Relaxed structures: amorphous Al56B37Si7 oxynitride with 48% N

A learned potential made each cell by melting and quenching, and DFT then relaxed it at 0 K.

A cell of the glass, with its volume free (Al26B17N27O30Si3), relaxed in r2SCAN+rVV10:
103
Lattice="10.2818 0 0 0 10.2818 0 0 0 10.2818" pbc="T T T"
N 4.814 9.823 0.08
Si 4.959 8.085 0.216
B 8.455 8.816 0.171
N 0.842 3.158 0.329
O 8.578 3.828 0.431
O 9.724 6.267 0.374
Si 4.216 1.001 0.673
Al 4.835 3.635 0.669
O 2.521 0.975 0.752
O 1.132 8.804 0.91
Al 10.149 4.591 1.044
Al 3.058 5.803 1.008
B 7.479 4.206 1.083
N 7.117 5.658 1.18
O 6.511 3.267 1.447
N 8.149 8.478 1.495
O 4.715 5.228 1.648
B 5.788 6.151 1.642
O 1.515 5.488 1.708
Al 8.478 0.111 1.813
Al 1.204 2.028 1.796
N 5.46 7.546 1.759
Al 8.753 6.761 1.95
O 4.524 1.96 1.976
N 10.03 0.989 2.305
Al 1.409 8.448 2.516
Al 6.553 8.755 2.557
N 9.45 4.951 2.734
N 6.863 0.364 2.76
Al 6.134 2.037 2.762
O 1.946 2.995 2.979
O 2.717 7.448 3.044
O 0.058 7.468 3.057
Al 0.755 5.765 3.23
B 10.191 0.079 3.391
O 1.36 9.915 3.558
N 8.152 7.077 3.785
Al 8.155 5.157 3.969
N 9.14 9.571 3.971
B 9.301 8.068 4.243
N 6.282 3.132 4.252
B 6.835 7.098 4.316
B 3.244 7.678 4.289
Al 2.9 2.848 4.374
B 5.511 4.414 4.378
N 6.359 5.596 4.387
N 6.292 8.437 4.534
Al 7.423 10.118 4.54
O 3.397 1.224 4.589
O 4.123 4.213 4.61
Si 2.459 10.231 4.843
O 1.261 5.757 4.894
O 3.87 6.641 4.978
N 3.384 8.865 5.037
B 6.6 2.543 5.529
O 9.773 7.778 5.532
Al 2.879 5.283 5.645
N 6.967 1.182 5.725
O 8.665 5.097 5.663
O 2.032 3.508 5.773
Al 4.942 7.948 5.796
Al 10.104 6.159 5.915
O 1.372 0.249 6.004
Al 7.071 5.241 6.556
O 6.558 3.444 6.698
N 5.919 6.606 6.934
B 7.055 0.664 7.059
Al 0.922 3.66 7.094
O 5.188 8.791 7.433
O 8.026 10.072 7.368
N 0.239 5.373 7.504
N 2.727 5.724 7.451
Al 1.78 0.008 7.625
O 4.15 3.317 7.65
O 3.343 1.053 7.729
B 3.147 2.415 7.899
N 9.528 3.199 7.883
O 6.063 1.049 8.009
B 9.299 4.587 7.982
B 5.822 7.58 7.954
B 1.451 6.066 8.052
O 8.068 5.269 8.216
Al 5.743 2.795 8.277
N 1.921 2.88 8.479
Al 4.521 10.081 8.462
Al 3.947 4.982 8.566
Al 9.139 9.878 8.65
N 2.671 9.134 8.742
N 0.453 0.477 8.86
Al 0.157 2.259 9.112
N 1.236 7.006 9.087
O 5.709 4.468 9.264
N 6.114 7.466 9.343
B 2.489 7.795 9.317
N 9.229 8.219 9.388
Al 6.99 5.861 9.531
B 10.181 7.211 9.71
B 2.041 3.502 9.83
O 4.802 2.14 9.868
Al 1.623 9.98 10.102
N 3.18 4.29 10.167
N 3.501 7.2 10.153
O 8.3 10.268 10.236

A cell of the glass, with its volume free (Al24B16N26O27Si3), relaxed in r2SCAN+rVV10:
96
Lattice="10.3128 0 0 0 10.3128 0 0 0 10.3128" pbc="T T T"
N 6.365 6.026 0.146
B 4.964 6.162 0.074
O 9.221 4.221 0.337
N 3.912 5.183 0.344
B 2.159 0.147 0.383
N 3.539 10.034 0.437
N 6.102 10.053 0.353
Si 4.801 0.841 0.558
Al 4.868 8.757 0.636
B 7.326 0.352 0.702
Al 8.138 2.999 0.821
Al 4.835 3.453 0.969
O 6.591 3.805 1.175
B 6.665 5.245 1.33
O 0.095 5.974 1.425
O 9.785 8.462 1.408
N 1.774 1.059 1.558
N 8.239 0.009 1.738
B 1.583 2.375 1.673
N 1.443 3.672 1.931
O 4.949 1.665 1.987
Al 10.015 4.288 2.012
Al 2.801 4.971 1.994
B 8.659 8.999 1.986
O 9.138 2.609 2.24
N 5.04 8.134 2.369
O 4.029 3.83 2.547
N 6.873 5.725 2.61
Al 9.688 6.93 2.724
O 2.485 6.397 2.89
O 8.169 8.079 2.905
B 3.888 8.482 2.904
Al 9.065 1.028 3.049
Al 1.823 0.157 3.197
Al 6.506 7.4 3.236
N 2.628 8.791 3.285
B 1.89 7.499 3.401
Al 4.21 2.307 3.473
B 7.648 4.885 3.519
N 9.094 5.204 3.562
O 0.116 0.046 3.713
N 0.582 7.548 4.042
O 2.89 1.261 4.122
N 7.105 3.753 4.198
N 8.121 1.315 4.623
B 8.082 2.788 4.669
B 9.729 4.589 4.766
O 4.98 2.781 4.92
O 6.353 7.439 4.905
B 5.876 3.805 4.987
B 7.371 0.284 5.25
N 9.309 3.294 5.164
O 5.982 0.223 5.282
B 0.414 6.735 5.323
O 2.887 4.789 5.409
N 0.531 5.24 5.382
Al 10.254 9.231 5.387
B 1.64 4.336 5.588
Al 2.49 1.342 5.879
O 1.477 2.932 5.885
O 5.695 4.821 5.865
N 8.142 9.566 6.04
Al 10.153 1.963 6.073
N 0.931 0.353 6.274
N 10.25 7.586 6.329
Al 6.846 8.109 6.346
Al 4.135 4.902 6.556
Si 5.365 0.299 6.829
N 3.893 1.066 7.037
O 5.286 8.94 7.116
Si 8.272 0.045 7.663
O 9.369 1.357 7.666
O 3.722 6.311 7.661
O 6.543 6.895 7.717
N 6.709 0.821 7.778
O 3.76 3.904 7.969
Al 9.674 7.482 8.021
Al 4.906 7.52 8.052
Al 0.724 0.595 8.217
Al 3.543 2.21 8.404
N 1.679 2.171 8.631
O 6.962 3.852 8.63
N 9.018 9.17 8.631
O 8.882 6.015 8.682
Al 7.208 5.556 8.778
Al 6.503 2.235 8.909
B 1.321 3.416 8.901
Al 3.025 5.215 8.963
N 1.275 4.724 9.145
O 0.483 7.32 9.422
N 4.779 2.209 9.819
O 4.548 7.454 9.799
N 1.188 10.09 9.76
Al 10.18 5.667 9.939
Al 10.246 8.878 10.043
O 7.576 1.595 10.301

A cell of the glass, with its volume free (Al26B17N27O30Si3), relaxed in r2SCAN+rVV10:
103
Lattice="10.227 0 0 0 10.227 0 0 0 10.227" pbc="T T T"
N 4.239 4.241 0.052
B 2.22 2.313 0.376
Al 9.963 1.39 0.496
Al 6.972 2.006 0.463
N 3.636 1.74 0.624
O 9.586 9.827 0.681
Al 5.883 4.876 0.775
O 8.692 2.568 0.93
B 4.412 3.084 1.068
O 6.833 0.495 1.266
N 1.249 1.836 1.315
O 4.289 9.761 1.283
N 5.919 3.114 1.459
O 8.923 4.904 1.485
N 1.271 7.642 1.506
Al 8.116 6.438 1.634
B 3.63 0.631 1.72
Al 5.315 7.77 1.669
B 8.881 3.634 1.87
Al 10.147 8.725 1.984
N 6.33 6.083 2.139
O 3.861 7.178 2.349
O 3.853 3.378 2.516
B 6.639 0.125 2.576
B 1.756 1.618 2.658
Si 2.309 7.044 2.663
O 6.423 8.793 2.662
O 2.836 0.73 2.818
N 8.801 7.723 2.759
O 1.974 5.533 3.104
Al 5.449 2.716 3.209
O 8.955 3.305 3.188
B 7.748 8.654 3.331
O 8.013 10.109 3.345
Al 2.464 3.936 3.439
O 0.454 9.658 3.378
N 5.772 0.942 3.552
O 1.436 2.489 3.649
Al 6.333 5.507 3.957
O 2.128 8.03 4.098
B 9.117 4.268 4.18
O 8.151 5.363 4.24
B 1.251 9.201 4.324
Al 8.971 6.967 4.463
N 5.796 3.824 4.71
O 7.689 8.147 4.774
Al 7.983 0.696 4.929
N 10.219 4.407 5.025
O 4.759 8.964 5.008
Si 5.264 0.353 5.066
O 2.938 3.826 5.143
N 7.838 2.469 5.423
O 5.789 6.512 5.373
Al 3.1 8.618 5.517
N 1.572 9.758 5.619
N 9.623 0.914 5.717
O 4.007 1.117 5.674
B 6.894 3.45 5.706
O 10.169 6.795 5.682
Al 1.301 3.439 5.843
B 0.369 5.513 5.902
Al 6.308 8.339 5.863
B 0.771 0.705 5.956
Al 4.427 3.976 6.014
N 6.622 0.025 6.137
B 9.006 2.174 6.216
N 1.37 1.828 6.806
B 5.552 6.316 6.785
O 6.876 4.105 6.931
N 1.363 5.065 6.906
Al 3.176 1.572 7.134
N 3.204 7.853 7.153
N 4.578 5.366 7.256
N 9.422 2.808 7.421
O 4.267 2.893 7.467
Al 2.831 6.063 7.51
N 6.144 7.451 7.517
B 0.179 1.855 7.841
Al 6.753 0.484 8.019
Al 2.07 9.077 8.021
O 2.899 0.402 8.369
Al 7.996 3.671 8.354
Al 5.354 3.877 8.535
Al 4.617 8.094 8.55
Al 0.87 4.643 8.692
O 8.045 9.425 8.675
O 5.33 9.821 8.692
N 0.592 8.411 8.824
N 10.188 0.971 8.94
N 6.82 2.147 8.858
N 9.333 4.943 8.885
Al 7.102 7.885 9.116
Si 9.682 9.579 9.203
N 2.31 5.81 9.335
O 6.692 4.716 9.419
B 8.876 6.008 9.498
O 3.163 8.562 9.572
N 1.942 3.413 9.684
Al 3.986 0.071 9.786
B 2.88 4.527 9.839
Al 1.746 7.474 10.023
N 8.353 7.061 10.128
O 5.601 7.652 10.104

A cell of the glass, with its volume free (Al25B16N27O29Si4), relaxed in r2SCAN+rVV10:
101
Lattice="10.2431 0 0 0 10.2431 0 0 0 10.2431" pbc="T T T"
B 5.637 3.944 0.403
N 2.888 7.415 0.406
N 5.547 8.444 0.433
O 5.306 0.659 0.529
B 0.831 2.874 0.521
B 6.855 7.72 0.586
O 9.701 2.625 0.676
N 6.769 3.325 0.725
Al 8.49 3.969 0.704
Al 9.781 0.688 0.812
O 0.848 9.297 0.753
O 1.445 1.725 1.181
B 5.58 9.671 1.193
O 7.987 0.735 1.258
Al 9.343 6.932 1.428
N 7.964 8.097 1.359
Al 6.531 1.682 1.511
B 3.293 6.692 1.453
N 9.042 5.223 1.899
Al 8.096 9.59 2.424
O 6.078 9.787 2.442
O 3.577 2.569 2.517
O 3.755 6.136 2.465
Al 1.038 9.132 2.534
Si 2.301 1.632 2.579
O 9.848 10.195 2.608
O 0.8 4.039 2.709
B 10.028 4.961 2.839
O 0.109 7.587 2.877
O 2.391 0.039 3.011
N 6.1 2.101 3.247
B 6.873 3.222 3.625
O 5.925 4.425 3.672
Al 4.364 3.347 3.922
O 2.547 7.989 3.928
O 1.576 2.195 3.968
N 8.184 3.289 4.067
Al 6.28 0.504 4.161
Si 1.437 3.953 4.242
N 10.188 5.589 4.231
B 10.221 7.08 4.237
O 7.793 9.704 4.214
Al 3.424 6.457 4.301
B 6.104 5.637 4.377
N 2.912 4.683 4.51
O 4.671 0.055 4.682
Al 3.149 9.415 4.691
Al 8.675 4.783 4.944
N 5.152 6.481 4.906
O 7.386 5.935 4.962
N 10.053 7.95 5.371
Al 9.108 9.573 5.417
O 9.783 0.998 5.534
Al 8.479 2.228 5.54
Al 1.178 1.631 5.627
N 4.362 2.697 5.637
O 6.946 1.315 5.771
N 1.071 3.469 5.959
N 2.371 0.353 6.13
Al 4.162 1.015 6.103
O 2.886 6.595 6.283
Al 6.344 6.658 6.319
Al 2.44 4.85 6.463
N 8.923 3.812 6.552
N 4.051 8.667 6.606
B 0.06 4.218 6.726
B 4.653 3.298 6.869
N 6.537 8.357 7.024
B 5.396 9.211 7.029
Al 0.096 7.225 7.104
B 3.751 7.332 7.059
B 6.558 1.444 7.196
O 8.62 9.67 7.236
N 0.661 5.402 7.396
N 5.391 0.409 7.481
O 5.908 2.861 7.494
B 7.891 8.462 7.497
Al 2.538 9.406 7.521
N 3.769 4.21 7.59
N 6.604 5.376 7.699
N 8.647 7.331 7.947
N 7.803 1.658 8.033
Al 7.646 3.607 7.956
O 1.278 8.283 8.104
B 8.71 0.613 8.303
N 4.251 6.964 8.365
Al 4.946 5.304 8.541
Si 7.778 6.079 8.741
O 3.351 1.865 9.014
O 3.493 9.451 9.136
Al 4.53 0.695 9.153
N 8.681 4.684 9.229
Al 0.278 5.107 9.245
O 9.614 0.405 9.256
Al 3.128 3.529 9.316
Si 4.192 8.008 9.688
N 1.417 3.84 9.934
Al 1.261 8.039 9.904
O 6.891 6.581 10.023
N 4.535 4.482 10.157
O 0.186 6.679 10.197

A cell of the glass, with its volume free (Al26B18N28O30Si3), relaxed in r2SCAN+rVV10:
105
Lattice="10.2055 0 0 0 10.2055 0 0 0 10.2055" pbc="T T T"
Al 3.324 4.823 0.044
O 3.499 3.034 0.139
O 10.016 3.671 0.124
N 1.033 1.601 0.21
Al 8.255 3.308 0.182
Al 1.201 7.846 0.335
N 3.453 0.455 0.835
N 0.25 9.413 0.766
N 0.258 6.394 0.936
Si 2.52 1.877 1.031
Al 8.423 8.458 1.02
O 7.483 2.162 1.245
Al 6.421 5.665 1.187
O 6.967 7.31 1.265
N 7.269 9.85 1.303
O 2.659 7.737 1.377
Al 5.839 8.648 1.488
N 2.768 5.201 1.789
B 9.636 6.565 2.136
Al 3.022 9.431 2.128
Al 0.957 4.814 2.226
B 3.181 6.586 2.279
O 4.737 6.636 2.443
Al 7.521 0.969 2.544
N 2.286 2.89 2.459
B 3.319 3.945 2.452
N 6.948 4.551 2.579
N 9.3 7.932 2.643
Al 0.234 9.711 2.625
N 9.361 5.269 2.672
O 4.628 3.812 2.752
O 4.635 9.036 2.832
B 8.336 4.357 3.021
N 1.837 0.028 3.215
O 9.221 0.744 3.26
B 5.907 3.946 3.312
N 2.834 7.069 3.71
Si 4.424 7.653 3.775
B 8.483 8.087 3.831
O 7.12 8.277 3.823
O 6.448 0.96 3.861
N 8.723 3.321 4.016
Al 2.245 1.612 4.062
O 1.437 5.186 4.098
Si 9.402 1.864 4.552
N 6.114 3.591 4.725
B 2 6.412 4.665
Al 5.482 1.842 4.979
O 9.163 8.207 5
B 6.434 8.569 5.025
N 3.691 2.036 5.078
N 0.784 2.25 5.11
N 5.166 7.96 5.235
Al 0.685 4.098 5.268
Al 7.854 4.381 5.347
B 5.664 4.854 5.326
O 6.718 5.778 5.372
N 4.434 5.079 5.926
O 9.551 5.063 5.858
O 1.761 6.802 5.946
N 8.885 1.129 6.038
B 7.55 0.569 6.106
Al 3.511 3.523 6.098
B 8.514 8.61 6.148
N 7.182 9.294 6.057
N 6.429 1.363 6.62
O 1.897 4.309 6.591
Al 4.921 6.698 6.589
N 1.666 10.084 6.748
Al 0.446 1.377 6.945
B 2.985 10.004 6.854
O 4.213 9.775 7.13
B 9.191 4.973 7.205
N 7.924 4.274 7.28
N 9.119 8.396 7.362
Al 1.988 6.299 7.648
Al 7.221 2.643 7.668
Al 0.618 8.93 7.743
Al 5.87 10.132 7.713
O 3.253 2.878 7.777
B 1.933 3.635 7.918
O 3.665 6.967 7.873
O 6.105 6.687 8.007
O 9.917 5.625 8.141
N 0.75 2.798 8.171
O 5.784 3.535 8.446
Al 6.694 5.077 8.488
B 8.329 8.585 8.53
O 0.081 0.146 8.718
O 7.351 9.57 8.711
O 2.234 4.879 8.849
O 1.375 7.691 8.762
Al 4.49 2.479 8.949
O 8.019 2.028 9.095
Al 4.817 7.245 9.197
N 5.306 0.892 9.307
B 0.507 2.703 9.582
O 8.658 7.739 9.59
Al 9.286 5.9 9.774
B 0.479 0.311 10.038
Al 7.09 0.796 10.069
N 7.653 5.029 10.056
N 4.845 8.766 10.121
B 4.467 10.166 10.12
O 4.891 5.684 10.172

A cell of the glass, with its volume free (Al26B17N27O30Si3), relaxed in r2SCAN+rVV10:
103
Lattice="10.1562 0 0 0 10.1562 0 0 0 10.1562" pbc="T T T"
Al 1.493 0.114 0.613
O 8.526 1.622 0.681
Al 3.474 4.766 0.677
N 4.477 2.481 0.763
Al 8.233 5.151 1.035
Al 5.764 6.831 1.019
N 6.93 3.848 1.071
N 5.352 8.621 1.123
Al 8.521 10.13 1.286
O 0.046 7.485 1.495
B 3.367 2.438 1.693
N 4.183 6.129 1.766
O 0.079 10.116 1.841
O 2.528 9.144 1.878
N 2.587 1.286 2.114
O 2.949 3.694 2.148
O 7.193 6.311 2.051
B 5.756 9.486 2.188
N 9.699 5.198 2.319
B 3.38 0.057 2.351
B 0.265 6.417 2.358
N 7.186 9.528 2.432
Al 6.962 3.046 2.674
Al 0.952 8.718 2.707
N 4.711 0.102 2.935
B 3.892 5.863 3.003
B 9.625 4.002 3.19
O 0.569 3.117 3.279
O 1.18 6.931 3.313
B 7.601 0.121 3.56
N 7.244 1.481 3.615
Al 1.42 1.449 3.675
O 5.415 3.21 3.685
Al 7.726 5.788 3.728
Al 2.234 3.886 3.847
N 8.293 3.914 3.824
Al 5.347 1.445 4.148
N 3.467 5.368 4.194
N 0.918 9.853 4.313
N 8.48 9.565 4.535
O 6.188 5.719 4.675
B 9.725 0.1 4.765
N 2.705 2.318 4.82
Al 4.991 4.455 4.878
Al 2.04 6.562 4.872
B 7.938 8.318 5.017
O 9.576 1.486 5.065
Al 7.923 2.416 5.092
O 1.245 4.861 5.073
N 8.361 6.939 5.111
O 3.02 8.004 5.212
O 6.684 8.468 5.662
O 0.802 7.37 5.91
N 6.104 1.516 5.954
Al 1.416 9.017 5.982
B 2.543 2.283 6.237
Al 6.616 6.613 6.16
N 5.135 4.017 6.623
Al 9.506 6.786 6.591
Al 6.271 9.953 6.621
O 8.483 2.931 6.704
Si 1.267 4.508 6.671
Al 3.794 8.13 6.772
O 0.073 10.039 6.832
Al 9.867 1.697 6.915
N 1.256 2.797 6.967
O 4.643 9.634 7.005
Si 5.201 2.43 7.176
O 9.982 5.119 7.168
N 5.082 6.844 7.238
N 3.482 1.926 7.311
N 2.502 5.337 7.464
O 2.381 9.044 7.461
O 7.597 5.766 7.577
Al 8.558 4.265 7.829
Al 4.367 5.178 7.799
N 9.129 7.699 8.12
O 7.207 9.723 8.068
Al 3.335 0.204 8.159
B 5.416 7.391 8.539
Al 9.546 9.549 8.471
O 9.358 1.261 8.627
Al 2.223 2.655 8.661
B 8.03 6.793 8.687
N 5.673 2.322 8.881
B 1.983 5.352 8.897
B 7.285 8.868 9.126
N 6.727 7.494 9.179
O 4.358 7.998 9.192
O 8.857 3.467 9.339
O 1.975 1.091 9.359
O 1.491 6.455 9.467
B 8.865 2.12 9.635
N 4.96 5.06 9.609
N 4.404 0.198 9.681
N 2.21 4.152 9.653
O 0.664 9.099 9.669
O 8.729 6.101 9.792
Al 0.074 7.381 9.777
B 4.862 1.522 9.863
O 8.293 9.199 9.996
Si 5.7 3.596 10.117
B 4.684 9.05 10.14
